Relaxed crystal structures

NaAuF2 (R-3m), relaxed in r2SCAN+rVV10:
{"group": "R-3m", "cell": {"a": 3.208, "c": 19.476}, "sites": [["Au", "3a", 0, 0, 0], ["Na", "3b", 0, 0, 0.5], ["F", "6c", 0, 0, 0.1043]]}

NaBrF4 (I4/mcm), relaxed in r2SCAN+rVV10:
{"group": "I4/mcm", "cell": {"a": 5.677, "c": 10.261}, "sites": [["Na", "4a", 0, 0, 0.25], ["Br", "4d", 0, 0.5, 0], ["F", "16l", 0.1669, 0.6669, 0.1336]]}

NaBrF2 (R-3m), relaxed in r2SCAN+rVV10:
{"group": "R-3m", "cell": {"a": 3.723, "c": 17.623}, "sites": [["Br", "3a", 0, 0, 0], ["Na", "3b", 0, 0, 0.5], ["F", "6c", 0, 0, 0.1129]]}

NaClF2 (R-3m), relaxed in r2SCAN+rVV10:
{"group": "R-3m", "cell": {"a": 3.639, "c": 17.111}, "sites": [["Cl", "3a", 0, 0, 0], ["Na", "3b", 0, 0, 0.5], ["F", "6c", 0, 0, 0.11]]}

Na4ClF5 (R-3m), relaxed in r2SCAN+rVV10:
{"group": "R-3m", "cell": {"a": 3.361, "c": 40.964}, "sites": [["Cl", "3a", 0, 0, 0], ["F", "6c", 0, 0, 0.046], ["Na", "6c", 0, 0, 0.4062], ["F", "6c", 0, 0, 0.229], ["Na", "6c", 0, 0, 0.1355], ["F", "3b", 0, 0, 0.5]]}

Na5AuF4 (R-3m), relaxed in r2SCAN+rVV10:
{"group": "R-3m", "cell": {"a": 3.177, "c": 46.441}, "sites": [["Au", "3a", 0, 0, 0], ["Na", "6c", 0, 0, 0.2824], ["F", "6c", 0, 0, 0.4135], ["Na", "6c", 0, 0, 0.1091], ["F", "6c", 0, 0, 0.1955], ["Na", "3b", 0, 0, 0.5]]}

Li4AgF5 (R-3m), relaxed in r2SCAN+rVV10:
{"group": "R-3m", "cell": {"a": 2.864, "c": 39.251}, "sites": [["Ag", "3a", 0, 0, 0], ["F", "6c", 0, 0, 0.0524], ["Li", "6c", 0, 0, 0.4128], ["F", "6c", 0, 0, 0.2246], ["Li", "6c", 0, 0, 0.1377], ["F", "3b", 0, 0, 0.5]]}

Na4HgF4 (I4/mmm), relaxed in r2SCAN+rVV10:
{"group": "I4/mmm", "cell": {"a": 3.183, "c": 25.697}, "sites": [["Hg", "2a", 0, 0, 0], ["F", "4e", 0, 0, 0.1164], ["Na", "4e", 0, 0, 0.2054], ["F", "4e", 0, 0, 0.2949], ["Na", "4e", 0, 0, 0.3845]]}

Na4TlF5 (R-3m), relaxed in r2SCAN+rVV10:
{"group": "R-3m", "cell": {"a": 3.32, "c": 42.289}, "sites": [["Na", "6c", 0, 0, 0.1972], ["Na", "6c", 0, 0, 0.4084], ["Tl", "3a", 0, 0, 0], ["F", "3b", 0, 0, 0.5], ["F", "6c", 0, 0, 0.1057], ["F", "6c", 0, 0, 0.288]]}
